Relaxed surfaces of Ga2Se3 (C2/m)

Miller indices refer to the conventional cell with roughly a = 15.9 Å, b = 3.9 Å, c = 7.6 Å, beta = 103.0°. A slab's termination, or an adsorbate's site, needn't be the most stable one. Unless it was free, the lattice is the bulk crystal's, which may come from another functional.

A (201) slab (12 Ga and 18 Se atoms), relaxed in r2SCAN with the first 16 atoms held:
30
Lattice="3.8306 0 0 1.9153 12.2627 0 0 0 29.9679" pbc="T T F"
Se 3.831 0.272 11.34
Ga 3.831 4.837 11.858
Se 3.831 9.264 12.374
Se 1.915 6.271 12.706
Ga 1.915 10.699 13.222
Se 3.831 3.001 13.74
Se 3.831 11.961 14.529
Ga 1.915 2.175 14.877
Ga 1.915 6.658 15.091
Se 1.915 9.133 15.439
Se 3.831 5.831 16.228
Ga 3.831 10.396 16.745
Se 1.915 2.561 17.262
Se 1.915 11.83 17.594
Ga 3.831 3.996 18.11
Se 3.831 8.561 18.628
Se 1.915 0.525 8.129
Se 1.915 9.263 8.716
Ga 1.915 11.568 9.035
Se 3.831 6.215 9.639
Ga 3.831 8.449 10.102
Ga 1.915 1.495 10.434
Se 1.915 3.752 10.415
Ga 1.915 7.337 19.533
Se 1.915 5.08 19.552
Ga 3.831 0.383 19.866
Se 3.831 2.617 20.329
Ga 3.831 9.527 20.933
Se 3.831 11.832 21.252
Se 1.915 8.307 21.839

A (401) slab (16 Ga and 24 Se atoms), relaxed in r2SCAN with the first 20 atoms held:
40
Lattice="3.8306 0 0 1.9153 18.4803 0 0 0 29.922" pbc="T T F"
Se 3.831 6.443 12.514
Se 1.915 12.807 12.531
Se 1.915 0.296 12.783
Ga 1.915 10.327 12.85
Ga 3.831 1.904 13.222
Ga 3.831 14.37 13.456
Ga 1.915 5.947 13.829
Se 1.915 15.977 13.895
Se 1.915 3.467 14.148
Se 3.831 9.831 14.165
Se 3.831 0.981 15.774
Se 3.831 13.098 15.757
Se 1.915 6.951 16.027
Ga 1.915 16.981 16.093
Ga 3.831 8.558 16.466
Ga 1.915 2.544 16.7
Se 3.831 4.151 17.139
Ga 1.915 12.601 17.072
Se 1.915 10.121 17.391
Se 3.831 16.485 17.408
Se 1.915 2.662 7.591
Ga 3.831 1.718 8.815
Se 1.915 6.556 9.031
Se 1.915 17.893 9.216
Ga 1.915 4.29 9.486
Ga 3.831 7.817 10.447
Se 1.915 9.472 10.557
Se 3.831 3.303 10.714
Ga 3.831 17.41 10.774
Se 3.831 15.122 10.949
Se 3.831 7.807 18.973
Ga 3.831 5.519 19.148
Se 1.915 1.145 19.208
Se 1.915 13.456 19.365
Ga 3.831 15.111 19.475
Ga 3.831 0.158 20.436
Se 1.915 5.035 20.706
Se 1.915 16.372 20.891
Ga 1.915 2.73 21.107
Se 3.831 1.786 22.331

A (20-1) slab (12 Ga and 18 Se atoms), relaxed in r2SCAN with the first 12 atoms held:
30
Lattice="3.8306 0 0 1.9153 9.8421 0 0 0 30.5971" pbc="T T F"
Ga 1.915 5.787 11.448
Ga 1.915 1.271 13.06
Se 3.831 2.496 13.749
Se 3.831 8.789 13.721
Se 1.915 5.729 13.947
Ga 1.915 8.113 15.244
Ga 3.831 4.579 15.353
Se 3.831 6.962 16.65
Se 3.831 0.354 16.849
Se 1.915 3.903 16.876
Ga 1.915 1.579 17.537
Ga 3.831 6.904 19.15
Se 3.831 6.801 7.286
Se 1.915 3.184 7.641
Se 3.831 0.052 7.759
Ga 1.915 5.506 7.918
Ga 3.831 2.157 9.088
Ga 3.831 8.854 9.123
Se 3.831 4.641 10.548
Se 1.915 1.296 10.596
Se 1.915 8.034 10.648
Se 3.831 4.658 19.949
Se 1.915 1.554 20.001
Se 1.915 8.051 20.05
Ga 3.831 0.693 21.509
Ga 1.915 3.837 21.474
Ga 3.831 7.186 22.679
Se 3.831 2.797 22.838
Se 3.831 9.508 22.956
Se 1.915 5.891 23.311
